Relaxed surfaces of LiTcO4 (Cmcm)

Miller indices refer to the conventional cell with roughly a = 5.7 Å, b = 8.8 Å, c = 6.5 Å. A slab's termination, or an adsorbate's site, needn't be the most stable one. Unless it was free, the lattice is the bulk crystal's, which may come from another functional.

A (011) slab (10 Li, 40 O and 10 Tc atoms), relaxed in r2SCAN with the first 22 atoms held:
60
Lattice="5.7295 0 0 0 10.6769 0 0 0 27.0107" pbc="T T F"
Tc 2.865 8.789 11.481
O 2.865 10.407 12.005
O 2.865 4.934 12.105
O 1.459 7.985 12.084
O 4.27 7.985 12.084
O 0 5.323 12.344
O 1.405 2.271 12.365
O 4.324 2.271 12.365
O 0 10.527 12.444
Tc 0 1.467 12.968
Li 2.865 3.419 13.505
Li 0 8.757 13.505
Tc 0 5.37 14.043
O 1.405 4.567 14.646
O 4.324 4.567 14.646
O 0 6.988 14.566
O 0 1.515 14.667
O 2.865 1.904 14.905
O 1.459 9.529 14.927
O 4.27 9.529 14.927
O 2.865 7.108 15.006
Tc 2.865 8.725 15.529
O 0 1.192 6.982
O 0 6.626 7.327
O 1.389 9.092 7.311
O 4.34 9.092 7.311
Tc 0 8.262 7.862
Li 2.865 10.024 8.278
Tc 0 1.508 8.631
Li 0 5.133 8.599
O 0 3.209 8.871
O 1.419 0.807 9.34
O 4.311 0.807 9.34
O 0 8.283 9.571
O 1.458 5.711 9.826
O 4.272 5.711 9.826
O 2.865 8.726 9.786
O 2.865 3.289 9.867
Tc 2.865 4.897 10.41
Li 2.865 1.469 10.815
Li 0 6.897 10.996
Li 0 10.618 16.015
Li 2.865 5.369 16.196
Tc 2.865 1.941 16.601
O 2.865 3.549 17.144
O 1.458 1.127 17.184
O 4.272 1.127 17.184
O 2.865 8.789 17.225
O 0 9.232 17.44
O 1.419 6.031 17.671
O 4.311 6.031 17.671
O 0 3.628 18.14
Li 0 1.705 18.412
Tc 0 5.33 18.38
Li 2.865 7.491 18.733
Tc 0 9.253 19.148
O 0 0.211 19.683
O 1.389 8.422 19.7
O 4.34 8.422 19.7
O 0 5.645 20.028

A (112) slab (8 Li, 32 O and 8 Tc atoms), relaxed in r2SCAN with the first 24 atoms held:
48
Lattice="5.1438 0 0 -1.238 11.4703 0 0 0 26.0933" pbc="T T F"
O 3.657 4.779 10.905
O -0.23 7.893 10.994
O 2.571 1.941 11.14
Tc 1.387 7.389 11.333
O 0.466 10.75 11.256
Li 1.953 3.948 11.719
Li 3.906 9.684 11.719
Tc 2.519 0.508 12.104
O 2.201 8.617 12.181
O 1.335 5.956 12.297
O 4.136 0.004 12.443
O 0.248 3.118 12.532
O 1.704 0.83 13.561
O 2.961 3.945 13.65
O -0.62 9.463 13.796
O 3.657 6.802 13.912
Tc 4.578 3.44 13.989
Li 0 0 14.375
Li 1.953 5.735 14.375
O 0.248 4.669 14.837
Tc -0.672 8.03 14.76
O 4.526 2.008 14.953
O 0.945 7.526 15.099
O 2.201 10.64 15.188
O 3.895 10.875 6.994
O 3.002 0.338 8.509
O 3.597 3.367 8.51
O -0.582 6.026 8.612
Tc 3.378 11.239 8.552
Li 2.095 2.066 9.149
O 0.424 1.023 9.224
Li 3.898 7.834 9.258
Tc 4.466 4.516 9.427
O 3.465 9.791 9.538
O 0.918 3.942 9.757
O 2.175 7.089 9.857
O 3.684 8.33 16.237
O 1.035 0.006 16.336
O 2.393 5.628 16.555
Tc 1.392 10.903 16.666
Li 1.96 7.585 16.836
Li -0.142 1.882 16.944
O 1.529 2.926 16.869
Tc 2.48 4.18 17.541
O 1.297 9.393 17.481
O 3.5 0.581 17.583
O 4.095 3.611 17.585
O 1.964 4.543 19.099

A (110) slab (6 Li, 24 O and 6 Tc atoms), relaxed in r2SCAN:
36
Lattice="5.1438 0 0 0 6.4023 0 0 0 30.7891" pbc="T T F"
O 2.622 4.802 7.252
Tc 2.488 4.802 8.924
O 1.618 3.41 9.431
O 1.618 6.193 9.431
O 4.092 4.802 9.619
Li 0.043 3.402 10.646
Li 0.043 6.202 10.646
O 3.455 0.219 11.725
O 1.012 1.601 11.653
O 3.455 2.982 11.725
O 0.659 4.802 12.006
Tc 2.625 1.601 12.269
Tc 0.58 4.802 13.732
O 2.563 1.601 13.998
O 4.898 3.415 14.261
O 4.898 6.189 14.261
O 2.191 4.802 14.354
Li 3.191 0 15.395
Li 3.191 3.201 15.395
O 4.191 1.601 16.435
O 1.483 0.214 16.528
O 1.483 2.988 16.528
O 3.818 4.802 16.791
Tc 0.658 1.601 17.057
Tc 3.757 4.802 18.52
O 0.579 1.601 18.783
O 2.926 3.42 19.064
O 0.226 4.802 19.136
O 2.926 6.183 19.064
Li 1.195 0.201 20.143
Li 1.195 3 20.143
O 2.289 1.601 21.17
O 4.764 0.209 21.358
O 4.764 2.992 21.358
Tc 3.894 1.601 21.865
O 3.76 1.601 23.537

A (111) slab (12 Li, 48 O and 12 Tc atoms), relaxed in r2SCAN with the first 30 atoms held:
72
Lattice="8.2127 0 0 -2.4463 9.9925 0 0 0 25.8977" pbc="T T F"
O 6.87 2.318 10.916
O 5.647 7.314 10.916
Li 4.991 1.222 11.039
Li 3.768 6.218 11.039
O 3.112 0.126 11.162
O 1.889 5.122 11.162
O 4.089 2.756 12.083
O 2.865 7.752 12.083
O 0.506 0.38 12.158
O -0.717 5.376 12.158
Tc 0.876 4.927 12.548
Tc -0.347 9.924 12.548
O 5.852 0.395 12.862
Li 7.486 1.833 12.949
O 4.629 5.391 12.862
Li 6.263 6.829 12.949
O 0.909 3.27 13.036
O -0.315 8.267 13.036
Tc 4.661 3.734 13.35
Tc 3.438 8.731 13.35
O 6.254 3.286 13.74
O 5.031 8.282 13.74
O 2.672 0.91 13.815
O 1.449 5.906 13.815
O 3.648 3.54 14.736
O 2.425 8.536 14.736
Li 1.769 2.444 14.858
Li 0.546 7.44 14.858
O -0.11 1.348 14.981
O -1.333 6.344 14.981
O 5.066 3.83 7.378
O 3.829 8.896 7.355
Li 5.375 9.931 7.678
O 7.308 1.684 8.18
O 5.858 6.679 8.207
O 1.188 9.245 8.236
O 2.457 4.21 8.254
Tc 4.037 3.709 8.704
Tc 2.75 8.719 8.681
O -1.621 9.224 9.008
O 4.038 2.049 9.243
O -0.277 4.226 9.182
O 2.735 7.069 9.172
Li 2.586 0.644 9.334
Li 1.306 5.536 9.26
Tc -0.329 2.563 9.538
Tc -1.645 7.533 9.465
O -0.044 7.003 9.71
O 1.248 2.03 9.896
O 4.608 4.723 9.962
O 3.339 9.677 9.961
O 0.93 3.939 15.936
O -0.248 8.978 15.936
O 4.289 6.632 16.001
O 5.581 1.659 16.187
Tc 7.182 1.129 16.433
Tc 5.866 6.099 16.36
Li 4.231 3.126 16.638
Li 2.951 8.018 16.564
O 2.802 1.593 16.726
O 5.815 4.436 16.715
O 1.499 6.613 16.655
O 4.712 9.43 16.889
Tc 1.5 4.953 17.193
Tc 0.341 9.935 17.217
O 3.08 4.452 17.644
O -0.321 1.982 17.69
O 6.442 6.977 17.718
O 1.902 9.41 17.662
Li 5.929 8.724 18.22
O 0.471 4.832 18.52
O -0.738 9.758 18.543

A (100) slab (8 Li, 32 O and 8 Tc atoms), relaxed in r2SCAN with the first 20 atoms held:
48
Lattice="6.4023 0 0 0 8.5444 0 0 0 25.845" pbc="T T F"
Tc 4.802 1.239 11.49
O 3.413 2.22 11.49
O 6.191 2.22 11.49
Li 0 4.272 11.49
Li 3.201 4.272 11.49
O 0.212 6.324 11.49
O 2.989 6.324 11.49
Tc 1.601 7.305 11.49
O 4.802 0.235 12.895
O 1.601 4.038 12.949
O 4.802 4.507 12.949
O 1.601 8.31 12.895
Li 0 0 14.355
Li 3.201 0 14.355
O 0.212 2.052 14.355
O 2.989 2.052 14.355
Tc 1.601 3.033 14.355
Tc 4.802 5.512 14.355
O 3.413 6.492 14.355
O 6.191 6.492 14.355
O 1.601 3.935 7.254
O 4.802 4.61 7.254
O 0.212 1.893 8.517
O 2.989 1.893 8.517
O 3.413 6.651 8.517
O 6.19 6.651 8.517
Tc 1.601 2.91 8.582
Tc 4.802 5.635 8.582
Li 0 0 8.92
Li 3.201 0 8.92
O 1.601 3.884 10.026
O 4.802 4.66 10.026
O 4.802 0.213 10.092
O 1.601 8.331 10.092
O 4.802 0.388 15.819
O 1.601 4.059 15.753
O 4.802 4.486 15.753
O 1.601 8.157 15.819
Li 0 4.272 16.925
Li 3.201 4.272 16.925
Tc 4.802 1.362 17.263
O 3.413 2.379 17.328
O 6.19 2.379 17.328
O 0.212 6.165 17.328
O 2.989 6.165 17.328
Tc 1.601 7.182 17.263
O 4.802 0.337 18.591
O 1.601 8.207 18.591

A (010) slab (6 Li, 24 O and 6 Tc atoms), relaxed in r2SCAN:
36
Lattice="5.7295 0 0 0 6.4023 0 0 0 27.2567" pbc="T T F"
O 1.493 4.896 7.385
O 4.236 4.896 7.385
Li 0 3.871 7.677
Tc 2.865 4.923 8.413
O 0 2.543 8.965
O 2.865 3.552 9.425
O 2.865 6.331 9.379
O 0 6.239 9.622
Tc 0 1.402 10.247
O 1.404 1.607 11.229
O 4.325 1.607 11.229
Li 2.865 3.197 11.466
Li 2.865 6.379 11.475
O 1.408 4.749 11.745
O 4.321 4.749 11.745
Tc 0 4.749 12.746
O 2.865 0.17 13.515
O 2.865 2.946 13.543
O 0 3.371 13.742
O 0 6.147 13.713
Tc 2.865 1.548 14.51
O 1.456 1.547 15.511
O 4.273 1.547 15.511
Li 0 3.178 15.782
Li 0 6.398 15.791
O 1.46 4.809 16.027
O 4.269 4.809 16.027
Tc 2.865 4.603 17.009
O 2.865 3.038 17.634
O 0 0.351 17.832
O 0 3.13 17.878
O 2.865 5.744 18.292
Tc 0 1.722 18.843
Li 2.865 0.67 19.58
O 1.372 1.695 19.872
O 4.358 1.695 19.872

A (021) slab (12 Li, 48 O and 12 Tc atoms), relaxed in r2SCAN:
72
Lattice="8.2127 0 0 3.9971 10.7392 0 0 0 25.1964" pbc="T T F"
O 2.007 2.28 7.19
O 4.423 7.582 7.267
Li 6.008 0.832 7.783
O 4.361 1.426 8.349
O 7.459 1.814 8.438
O 8.477 4.421 8.447
O 9.546 7.236 8.409
O 10.478 9.873 8.418
Tc 2.778 2.013 8.656
O 6.487 6.758 8.9
Tc 4.912 7.354 8.864
Li 10.132 5.445 9.142
O 7.813 9.31 9.145
Tc 7.391 3.369 9.228
O 5.802 3.974 9.16
Tc 9.413 8.734 9.205
Li 4.005 10.683 9.295
O 2.868 3.498 9.536
O 1.886 0.84 9.566
O 3.855 6.199 9.64
O 4.873 8.89 9.707
Li 4.494 4.491 10.701
Li 6.504 9.744 10.74
O 9.889 8.551 10.828
O 7.871 3.185 10.851
O 9.254 5.729 10.924
O 7.279 0.355 10.996
O 4.088 0.037 11.78
O 5.061 2.672 11.788
O 6.095 5.396 11.861
O 7.092 8.026 11.86
O 3.256 4.893 12.368
O 5.282 10.268 12.441
Tc 9.883 5.493 12.488
Tc 7.908 0.117 12.564
Tc 4.073 1.537 12.632
Li 6.973 3.549 12.597
Li 9.005 8.844 12.6
Tc 6.095 6.9 12.708
O 2.483 2.125 12.756
O 4.509 7.5 12.828
O 8.886 4.368 13.337
O 9.882 6.997 13.335
O 7.893 1.618 13.416
O 10.917 9.722 13.408
O 4.701 1.299 14.2
O 6.723 6.665 14.272
O 8.106 9.208 14.346
O 6.088 3.843 14.369
Li 1.261 2.65 14.457
Li 3.271 7.903 14.495
O 2.892 3.503 15.489
O 1.882 0.815 15.63
O 3.91 6.195 15.557
O 4.897 8.895 15.66
Li 3.759 1.71 15.901
Tc 6.565 3.66 15.991
O 10.176 8.42 16.037
Tc 8.587 9.025 15.968
O 8.165 3.083 16.051
Li 5.846 6.949 16.054
Tc 2.853 5.039 16.333
O 9.491 5.635 16.296
Tc 4.987 10.381 16.54
O 7.501 7.973 16.749
O 7.619 0.228 16.848
O 5.5 2.52 16.779
O 6.431 5.158 16.787
O 8.519 10.579 16.759
Li 5.973 0.822 17.413
O 3.342 4.811 17.929
O 5.758 10.113 18.007
